Relaxed surfaces of MoSn15Ge16Si32 (P-4)

Miller indices refer to the conventional cell with roughly a = 11.6 Å, c = 11.5 Å. A slab's termination, or an adsorbate's site, needn't be the most stable one. Unless it was free, the lattice is the bulk crystal's, which may come from another functional.

A (001) slab (32 Ge, 2 Mo, 64 Si and 30 Sn atoms, net moment 0.4 μB), relaxed in r2SCAN with the first 80 atoms held:
128
Lattice="11.5605 0 0 0 11.5605 0 0 0 36.1405" pbc="T T F"
Si 9.995 1.365 11.523
Si 1.566 10.196 11.523
Si 4.186 1.448 11.604
Si 1.597 4.332 11.597
Si 7.386 4.332 11.6
Si 4.174 7.228 11.6
Si 9.963 7.228 11.597
Si 7.375 10.113 11.604
Ge 2.891 0.001 13.033
Ge 8.67 -0.001 13.033
Sn 0.005 2.849 12.999
Sn 5.782 2.895 13.035
Ge 2.884 5.781 13.033
Ge 8.676 5.779 13.033
Sn 5.779 8.666 13.035
Sn 11.555 8.712 12.999
Si 10.119 4.467 14.45
Si 1.442 7.094 14.45
Si 1.449 1.287 14.471
Si 7.221 1.297 14.477
Si 4.333 4.492 14.471
Si 7.228 7.069 14.471
Si 4.339 10.264 14.477
Si 10.111 10.274 14.471
Ge 0 0 15.906
Ge 5.78 0 15.927
Sn 2.889 2.888 15.905
Sn 8.672 2.889 15.908
Ge 0 5.78 15.885
Ge 5.78 5.78 15.906
Sn 2.888 8.671 15.908
Sn 8.671 8.672 15.905
Si 10.274 1.449 17.342
Si 1.297 4.339 17.336
Si 7.069 4.333 17.342
Si 4.492 7.228 17.342
Si 10.264 7.221 17.336
Si 1.287 10.111 17.342
Si 4.467 1.442 17.363
Si 7.094 10.119 17.363
Sn 8.712 0.005 18.813
Ge -0.001 2.891 18.78
Ge 5.779 2.884 18.78
Sn 2.895 5.779 18.777
Sn 8.666 5.782 18.777
Ge 0.001 8.67 18.78
Ge 5.781 8.676 18.78
Sn 2.849 11.555 18.813
Si 7.228 1.597 20.215
Si 4.332 4.174 20.213
Si 10.113 4.186 20.209
Si 1.448 7.375 20.209
Si 7.228 7.386 20.213
Si 4.332 9.963 20.215
Si 1.365 1.566 20.29
Si 10.196 9.995 20.29
Ge 8.681 2.884 21.644
Sn 0 5.78 21.648
Ge 2.879 8.676 21.644
Mo 0 0 21.65
Sn 5.78 0 21.652
Ge 2.884 2.879 21.656
Sn 5.78 5.78 21.65
Ge 8.676 8.681 21.656
Si 9.995 1.365 23.01
Si 1.566 10.196 23.01
Si 4.186 1.448 23.091
Si 1.597 4.332 23.085
Si 7.386 4.332 23.087
Si 4.174 7.228 23.087
Si 9.963 7.228 23.085
Si 7.375 10.113 23.091
Ge 2.891 0.001 24.52
Ge 8.67 -0.001 24.52
Sn 0.005 2.849 24.487
Sn 5.782 2.895 24.523
Ge 2.884 5.781 24.52
Ge 8.676 5.779 24.52
Sn 5.779 8.666 24.523
Sn 11.555 8.712 24.487
Sn 8.294 5.308 6.942
Sn 3.266 6.253 6.942
Sn 9.244 0.466 7.221
Sn 2.317 11.094 7.221
Ge 6.351 3.577 7.897
Ge 5.209 7.983 7.897
Ge 11.05 2.171 8.183
Ge 0.511 9.389 8.183
Si 4.24 4.333 8.602
Si 7.321 7.228 8.602
Si 7.316 1.579 8.742
Si 4.245 9.982 8.742
Si 1.59 1.488 8.831
Si 9.971 4.223 8.758
Si 1.589 7.338 8.758
Si 9.971 10.073 8.831
Mo 0 0 10.012
Sn 5.78 0 10.123
Sn 0 5.78 10.114
Ge 2.968 2.946 10.15
Sn 5.78 5.78 10.191
Ge 8.593 8.615 10.15
Ge 8.659 2.891 10.264
Ge 2.902 8.67 10.264
Si 10.076 4.502 25.943
Si 1.485 7.059 25.943
Si 1.488 1.245 25.986
Si 7.264 1.257 25.986
Si 4.292 4.529 25.965
Si 7.268 7.031 25.965
Si 4.296 10.304 25.986
Si 10.073 10.316 25.986
Sn 2.98 2.841 27.448
Ge 0 5.78 27.388
Ge 5.78 5.78 27.428
Sn 8.581 8.719 27.448
Ge 0 0 27.475
Ge 5.78 0 27.469
Sn 8.761 2.842 27.456
Sn 2.8 8.719 27.456
Si 0.661 3.599 28.233
Si 10.9 7.961 28.233
Si 6.446 3.598 28.258
Si 5.115 7.963 28.258
Si 4.994 1.929 28.772
Si 10.776 1.933 28.78
Si 0.784 9.628 28.78
Si 6.566 9.632 28.772

A (001) slab (32 Ge, 2 Mo, 64 Si and 30 Sn atoms), relaxed in r2SCAN with the first 80 atoms held:
128
Lattice="11.5605 0 0 0 11.5605 0 0 0 36.159" pbc="T T F"
Ge 2.891 0.001 11.601
Ge 8.67 -0.001 11.601
Sn 0.005 2.849 11.567
Sn 5.782 2.895 11.604
Ge 2.884 5.781 11.601
Ge 8.676 5.779 11.601
Sn 5.779 8.666 11.604
Sn 11.555 8.712 11.567
Si 1.449 1.287 13.039
Si 7.221 1.297 13.045
Si 4.333 4.492 13.039
Si 10.119 4.467 13.018
Si 1.442 7.094 13.018
Si 7.228 7.069 13.039
Si 4.339 10.264 13.045
Si 10.111 10.274 13.039
Ge 0 0 14.475
Ge 5.78 0 14.496
Sn 2.889 2.888 14.473
Sn 8.672 2.889 14.476
Ge 0 5.78 14.454
Ge 5.78 5.78 14.475
Sn 2.888 8.671 14.476
Sn 8.671 8.672 14.473
Si 4.467 1.442 15.931
Si 10.274 1.449 15.91
Si 1.297 4.339 15.904
Si 7.069 4.333 15.91
Si 4.492 7.228 15.91
Si 10.264 7.221 15.904
Si 1.287 10.111 15.91
Si 7.094 10.119 15.931
Ge -0.001 2.891 17.348
Ge 5.779 2.884 17.348
Sn 2.895 5.779 17.346
Sn 8.666 5.782 17.346
Ge 0.001 8.67 17.348
Ge 5.781 8.676 17.348
Sn 8.712 0.005 17.382
Sn 2.849 11.555 17.382
Si 7.228 1.597 18.783
Si 4.332 4.174 18.781
Si 10.113 4.186 18.777
Si 1.448 7.375 18.777
Si 7.228 7.386 18.781
Si 4.332 9.963 18.783
Si 1.365 1.566 18.858
Si 10.196 9.995 18.858
Mo 0 0 20.218
Sn 5.78 0 20.22
Ge 2.884 2.879 20.224
Ge 8.681 2.884 20.212
Sn 0 5.78 20.216
Sn 5.78 5.78 20.218
Ge 2.879 8.676 20.212
Ge 8.676 8.681 20.224
Si 9.995 1.365 21.579
Si 1.566 10.196 21.579
Si 4.186 1.448 21.659
Si 1.597 4.332 21.653
Si 7.386 4.332 21.655
Si 4.174 7.228 21.655
Si 9.963 7.228 21.653
Si 7.375 10.113 21.659
Ge 2.891 0.001 23.088
Ge 8.67 -0.001 23.088
Sn 0.005 2.849 23.055
Sn 5.782 2.895 23.091
Ge 2.884 5.781 23.088
Ge 8.676 5.779 23.088
Sn 5.779 8.666 23.091
Sn 11.555 8.712 23.055
Si 1.449 1.287 24.526
Si 7.221 1.297 24.532
Si 4.333 4.492 24.526
Si 10.119 4.467 24.505
Si 1.442 7.094 24.505
Si 7.228 7.069 24.526
Si 4.339 10.264 24.532
Si 10.111 10.274 24.526
Si 4.815 3.716 7.361
Si 6.746 7.844 7.361
Si 10.704 3.631 7.474
Si 0.856 7.93 7.474
Si 0.784 2.027 7.752
Si 10.776 9.534 7.752
Si 6.511 2.3 7.866
Si 5.05 9.261 7.866
Sn 0 5.78 8.648
Sn 5.78 5.78 8.63
Sn 5.78 0 8.724
Ge 2.903 2.885 8.674
Ge 8.713 2.909 8.688
Ge 2.848 8.652 8.688
Ge 8.658 8.675 8.674
Mo 0 0 8.815
Si 9.944 1.364 10.11
Si 1.636 4.368 10.132
Si 7.41 4.388 10.141
Si 4.15 7.172 10.141
Si 9.924 7.193 10.132
Si 1.616 10.196 10.11
Si 4.137 1.424 10.17
Si 7.424 10.136 10.17
Ge 0 0 25.909
Sn 2.888 2.89 25.948
Ge 5.78 5.78 25.909
Sn 8.673 8.671 25.948
Ge 5.78 0 26.024
Sn 8.672 2.89 26.013
Ge 0 5.78 25.993
Sn 2.889 8.671 26.013
Si 10.238 1.354 27.418
Si 7.105 4.429 27.416
Si 4.455 7.131 27.416
Si 1.323 10.207 27.418
Si 4.352 1.324 27.51
Si 1.427 4.468 27.497
Si 10.133 7.092 27.497
Si 7.209 10.237 27.51
Ge 0.679 2.358 28.22
Ge 5.097 3.436 28.222
Ge 6.463 8.125 28.222
Ge 10.881 9.203 28.22
Sn 2.415 0.406 29.176
Sn 3.357 5.382 29.175
Sn 8.203 6.179 29.175
Sn 9.145 11.154 29.176

A (201) slab (32 Ge, 2 Mo, 64 Si and 30 Sn atoms, net moment 0.8 μB), relaxed in r2SCAN with the first 56 atoms held:
128
Lattice="11.5605 0 0 0 25.7193 0 0 0 26.1957" pbc="T T F"
Ge 2.884 5.1 11.162
Ge 8.676 5.099 11.163
Ge 0.001 11.526 11.161
Ge 5.781 11.529 11.156
Ge 2.891 17.959 11.162
Ge 8.67 17.959 11.163
Ge -0.001 24.386 11.16
Ge 5.779 24.383 11.166
Si 4.333 3.236 11.667
Si 10.119 3.244 11.699
Si 1.448 9.667 11.676
Si 7.228 9.669 11.664
Si 4.339 16.087 11.672
Si 10.111 16.096 11.665
Si 1.365 22.442 11.665
Si 7.228 22.523 11.671
Sn 2.889 1.234 12.455
Sn 8.672 1.232 12.453
Sn 0 7.665 12.453
Sn 5.78 7.663 12.453
Sn 2.888 14.092 12.451
Sn 8.671 14.095 12.452
Mo 0 20.523 12.453
Sn 5.78 20.521 12.452
Si 1.597 5.731 13.101
Si 7.386 5.729 13.1
Si 4.492 12.162 13.096
Si 10.264 12.165 13.104
Si 7.375 18.585 13.098
Si 1.566 18.694 13.06
Si 4.467 25 13.092
Si 10.274 25.023 13.094
Sn 5.782 3.8 13.739
Sn 2.895 10.229 13.745
Sn 8.666 10.23 13.742
Sn 5.779 16.656 13.747
Sn 11.555 16.709 13.722
Sn 2.849 23.054 13.732
Sn 8.712 23.059 13.723
Sn 0.005 3.812 13.796
Si 1.449 1.795 14.53
Si 7.221 1.794 14.519
Si 4.332 8.225 14.533
Si 10.113 8.234 14.525
Si 1.442 14.686 14.516
Si 7.228 14.656 14.528
Si 10.196 21.034 14.463
Si 4.332 21.087 14.524
Ge 2.884 6.354 15.041
Ge 8.681 6.367 15.042
Ge 0 12.813 15.044
Ge 5.78 12.794 15.034
Ge 2.879 19.232 15.032
Ge 8.676 19.224 15.022
Ge 5.78 25.635 15.025
Ge 0 25.654 15.034
Sn 0.318 23.801 7.08
Si 6.459 9.179 8.169
Sn 2.618 25.706 8.255
Sn 0.667 6.836 8.523
Sn 6.241 19.618 8.593
Si 0.88 21.712 8.647
Sn 3.671 13.018 8.703
Si 3.556 2.45 9.039
Sn 6.101 6.76 9.037
Si 7.484 4.508 9.074
Si 1.754 17.199 9.096
Si 1.821 4.159 9.203
Si 4.559 10.441 9.265
Si 10.561 23.149 9.321
Sn 0.206 19.305 9.369
Ge 8.474 9.001 9.707
Ge 8.482 21.727 9.723
Si 3.999 23.957 9.657
Ge 5.834 2.783 9.774
Ge 2.636 8.823 9.75
Ge 5.804 15.025 9.802
Si 6.656 17.336 9.881
Ge 2.95 21.862 9.907
Si 9.251 11.26 10.169
Ge 0.333 2.656 10.263
Si 1.441 13.369 10.35
Ge 0.452 15.583 10.277
Si 10.067 7.037 10.358
Si 7.506 13.022 10.393
Si 4.288 19.857 10.41
Si 1.332 0.505 10.489
Si 6.928 0.717 10.55
Si 4.054 7.064 10.535
Si 9.761 20.004 10.775
Si 1.046 20.79 14.776
Si 4.127 4.263 15.792
Si 7.128 10.859 15.759
Si 1.475 11.027 15.785
Si 4.087 17.337 15.753
Si 7.206 23.755 15.752
Si 1.845 24.359 15.767
Si 10.142 4.629 15.866
Si 10.008 17.426 15.912
Ge 8.635 2.72 16.236
Ge 0.203 8.98 16.284
Ge 2.943 15.334 16.256
Ge 5.8 8.863 16.384
Ge 8.559 15.409 16.412
Ge 5.775 21.839 16.392
Ge 2.758 2.222 16.478
Si 9.712 13.29 16.506
Si 3.764 25.578 16.546
Si 1.097 6.739 16.684
Si 10.708 21.794 16.755
Ge 1.539 22.24 16.816
Si 10.374 1.098 16.861
Si 7.164 6.835 16.86
Si 4.758 13.938 16.932
Si 7.354 19.936 16.958
Sn 6.137 17.603 17.248
Sn 6.313 4.357 17.337
Si 0.504 2.743 17.443
Sn 3.563 11.558 17.356
Sn 9.326 24.18 17.399
Si 9.86 9.421 17.588
Mo 11.428 5.08 17.869
Si 3.984 9.104 17.973
Sn 8.397 11.585 18.027
Sn 9.861 19.486 18.044
Si 6.666 15.186 18.099
Sn 3.915 23.124 18.072
Sn 9.418 6.967 18.214
